Relaxed surfaces of BaBiSbO6 (P312)

Miller indices refer to the conventional cell with roughly a = 5.5 Å, c = 5.8 Å. A slab's termination, or an adsorbate's site, needn't be the most stable one. Unless it was free, the lattice is the bulk crystal's, which may come from another functional.

A (0001) slab (6 Ba, 6 Bi, 36 O and 6 Sb atoms), relaxed in r2SCAN:
54
Lattice="5.4687 0 0 0 9.4721 0 0 0 33.1618" pbc="T T F"
Ba 0.075 9.454 8.376
O 1.658 2.707 9.514
O 2.197 0.031 9.604
O 4.353 1.734 9.629
O 1.569 6.672 9.608
O 4.811 4.846 9.652
O 4.49 7.681 9.717
Bi 0.009 3.2 10.708
Sb 2.716 1.596 10.775
Sb 0.018 6.301 10.801
Bi 2.727 7.855 10.86
O 3.34 0.084 11.945
O 1.079 1.788 11.906
O 3.72 2.912 11.872
O 0.709 4.797 11.919
O 3.865 6.497 11.974
O 0.974 7.62 12
Ba 5.463 0.04 13.691
Ba 2.741 4.696 13.686
O 2.092 0.066 15.427
O 4.337 1.795 15.429
O 1.722 2.876 15.43
O 4.829 4.81 15.435
O 1.652 6.497 15.433
O 4.509 7.637 15.432
Sb 2.716 1.579 16.586
Bi 5.452 3.157 16.592
Sb 0.019 6.315 16.576
Bi 2.751 7.893 16.57
O 3.374 0.074 17.726
O 1.082 1.761 17.728
O 3.694 2.901 17.73
O 0.642 4.802 17.735
O 3.866 6.531 17.733
O 1.013 7.612 17.731
Ba 2.74 4.776 19.471
Ba 5.463 9.432 19.476
O 2.025 0.061 21.243
O 4.338 1.761 21.188
O 1.76 2.884 21.162
O 4.863 4.82 21.217
O 1.655 6.524 21.256
O 4.483 7.648 21.29
Bi 0.008 3.119 22.302
Sb 2.716 1.565 22.361
Sb 0.018 6.332 22.387
Bi 2.725 7.936 22.454
O 3.713 2.945 23.444
O 3.392 0.11 23.51
O 3.85 6.47 23.533
O 1.165 1.936 23.554
O 0.537 4.767 23.558
O 1.076 7.443 23.647
Ba 2.659 4.718 24.785

A (0001) slab (3 Ba, 3 Bi, 18 O and 3 Sb atoms), relaxed in r2SCAN with the first 9 atoms held:
27
Lattice="5.4687 0 0 -2.7344 4.736 0 0 0 31.4176" pbc="T T F"
O 2.092 0.07 13.687
O 4.362 1.777 13.687
O 1.749 2.889 13.687
Sb 2.734 1.579 14.837
Bi 0 3.157 14.837
O 3.376 0.07 15.986
O 1.107 1.777 15.986
O 3.72 2.889 15.986
Ba 0 0 17.73
O 2.004 0.099 7.999
O 4.381 1.686 7.999
O 1.818 2.951 7.999
Bi 0 3.157 8.979
Sb 2.734 1.579 9.091
O 3.316 0.049 10.258
O 1.119 1.84 10.258
O 3.768 2.847 10.258
Ba 0 0 11.822
O 1.777 0.224 19.792
O 4.386 1.427 19.792
O 2.04 3.085 19.792
Bi 0 3.157 20.636
Sb 2.734 1.579 20.87
O 3.033 0.034 22.092
O 1.248 2.093 22.092
O 3.923 2.609 22.092
Ba 0 0 22.688

A (10-11) slab (3 Ba, 3 Bi, 18 O and 3 Sb atoms), relaxed in r2SCAN with the first 9 atoms held:
27
Lattice="5.4687 0 0 2.7344 7.4781 0 0 0 25.4744" pbc="T T F"
O 1.749 1.659 11.593
O 6.111 4.652 11.565
Bi 5.469 2.719 12.113
O 4.362 0.955 12.453
Ba 2.734 5.958 12.724
O 3.72 3.438 13.049
Sb 2.734 1.719 13.335
O 4.827 7.352 13.775
O 1.107 2.734 13.909
O 0.476 0.208 7.962
O 4.413 4.711 7.976
Bi 2.77 5.874 8.591
O 1.654 4.074 8.758
Ba 2.628 1.497 9.069
O 6.377 6.494 9.423
Sb 5.453 4.736 9.666
O 4.863 2.857 10.087
O 3.844 5.729 10.354
O 7.135 6.052 15.106
O 3.35 1.657 15.255
Bi 5.447 7.18 15.788
O 4.385 5.355 15.986
Ba 5.638 2.979 16.409
O 0.926 0.259 16.779
Sb 2.658 5.991 16.784
O 2.234 4.329 17.505
O 6.614 7.085 17.5

A (10-12) slab (10 Ba, 10 Bi, 60 O and 10 Sb atoms), relaxed in r2SCAN with the first 36 atoms held:
90
Lattice="10.9374 0 0 0 11.1001 0 0 0 28.2183" pbc="T T F"
O 2.092 3.986 11.839
O 7.561 3.986 11.839
Sb 2.734 5.873 12.033
Sb 8.203 5.873 12.033
O 3.72 7.591 12.331
O 9.189 7.591 12.331
O 4.483 2.351 12.838
O 9.952 2.351 12.838
O 1.107 6.642 12.911
O 6.575 6.642 12.911
Ba 2.734 10.076 12.856
Ba 8.203 10.076 12.856
O 1.628 1.402 13.418
O 7.096 1.402 13.418
Bi 2.734 3.179 13.679
Bi 8.203 3.179 13.679
O 3.376 5.185 13.801
O 8.845 5.185 13.801
O 4.827 11.045 14.308
O 10.295 11.045 14.308
Sb 0 1.832 14.502
Sb 5.469 1.832 14.502
O 0.986 3.549 14.8
O 6.454 3.549 14.8
Ba 0 6.035 15.326
Ba 5.469 6.035 15.326
O 1.749 9.409 15.308
O 7.217 9.409 15.308
O 3.841 2.6 15.38
O 9.31 2.6 15.38
O 4.362 8.46 15.887
O 9.831 8.46 15.887
Bi 0 10.238 16.149
Bi 5.469 10.238 16.149
O 0.642 1.143 16.27
O 6.111 1.143 16.27
O 9.886 10.577 8.004
O 4.532 10.656 8.008
Ba 8.052 7.49 8.256
O 1.629 9.732 8.418
O 7.169 9.806 8.451
Bi 2.786 0.274 8.935
O 8.685 2.334 8.932
Bi 8.295 0.409 9.004
O 3.164 2.209 8.978
O 5.188 8.048 9.258
O 10.237 8.111 9.37
Sb 0.028 9.989 9.578
Sb 5.501 9.998 9.591
O 0.961 0.585 10.035
O 6.461 0.603 10.057
Ba 0.017 3.015 10.437
Ba 5.326 2.991 10.44
O 1.721 6.322 10.376
O 7.226 6.369 10.359
O 3.867 10.622 10.558
O 9.359 10.715 10.586
O 9.807 5.457 10.897
O 4.394 5.443 10.981
Bi 0.029 7.216 11.186
Bi 5.462 7.25 11.196
O 0.697 9.202 11.293
O 6.161 9.24 11.347
O 7.535 6.974 16.746
O 1.984 7.071 16.846
Sb 2.711 8.92 16.988
Sb 8.202 8.852 16.983
O 3.761 10.605 17.325
O 9.142 10.592 17.254
O 9.859 5.204 17.541
O 4.345 5.379 17.591
Ba 2.733 1.999 17.791
Ba 8.413 2.035 17.755
O 1.143 9.772 17.838
O 6.547 9.625 17.868
O 1.633 4.403 18.015
O 7.016 4.365 18.063
Bi 8.201 6.068 18.555
Bi 2.624 6.166 18.627
O 3.395 8.168 18.739
O 8.611 8.113 18.813
Sb 10.882 4.58 19.103
Sb 5.339 4.683 19.111
O 10.64 2.737 19.197
O 4.865 2.905 19.342
O 0.923 6.117 19.849
O 6.459 6.202 19.788
Ba 5.564 8.539 19.945
O 9.263 5.189 20.098
O 3.921 5.633 20.176

A (2-1-12) slab (6 Ba, 6 Bi, 36 O and 6 Sb atoms), relaxed in r2SCAN:
54
Lattice="7.9624 0 0 0 9.4721 0 0 0 28.2492" pbc="T T F"
O 0.07 9.405 8.087
O 2.257 2.063 8.926
O 2.153 7.482 8.885
Ba 4.03 9.417 9.313
Bi 0.395 1.571 9.353
Sb 0.433 7.968 9.425
O 6.409 7.701 9.481
O 6.266 1.78 9.628
O 5.748 4.653 9.867
O 0.742 9.45 10.681
O 0.247 3.134 10.762
O 0.374 6.497 10.773
Ba 2.444 4.733 10.895
Sb 6.241 3.165 11.096
Bi 6.257 6.29 11.068
O 4.303 2.847 11.478
O 4.228 6.674 11.537
O 4.08 9.41 11.892
O 6.541 4.669 12.366
O 6.46 1.888 12.642
O 6.371 7.653 12.698
Sb 4.442 7.889 13.134
Bi 4.441 1.573 13.168
Ba 0.348 9.461 13.311
O 2.486 7.742 13.543
O 2.404 1.787 13.67
O 2.127 4.65 13.831
O 4.859 9.386 14.418
O 4.581 6.523 14.58
O 4.499 3.006 14.706
Ba 6.637 4.725 14.939
Sb 2.543 3.153 15.115
Bi 2.544 6.309 15.081
O 0.614 2.917 15.551
O 0.525 6.624 15.607
O 0.444 9.405 15.883
O 2.906 4.674 16.358
O 2.757 1.938 16.712
O 2.682 7.583 16.771
Bi 0.728 1.554 17.181
Sb 0.744 7.901 17.153
Ba 4.541 9.469 17.355
O 6.611 1.761 17.476
O 6.738 7.87 17.487
O 6.243 4.714 17.568
O 1.237 9.389 18.382
O 0.719 6.516 18.621
O 0.577 2.965 18.768
Sb 6.552 3.232 18.824
Ba 2.955 4.681 18.936
Bi 6.59 6.307 18.896
O 4.728 6.799 19.323
O 4.832 2.746 19.364
O 6.915 4.669 20.162
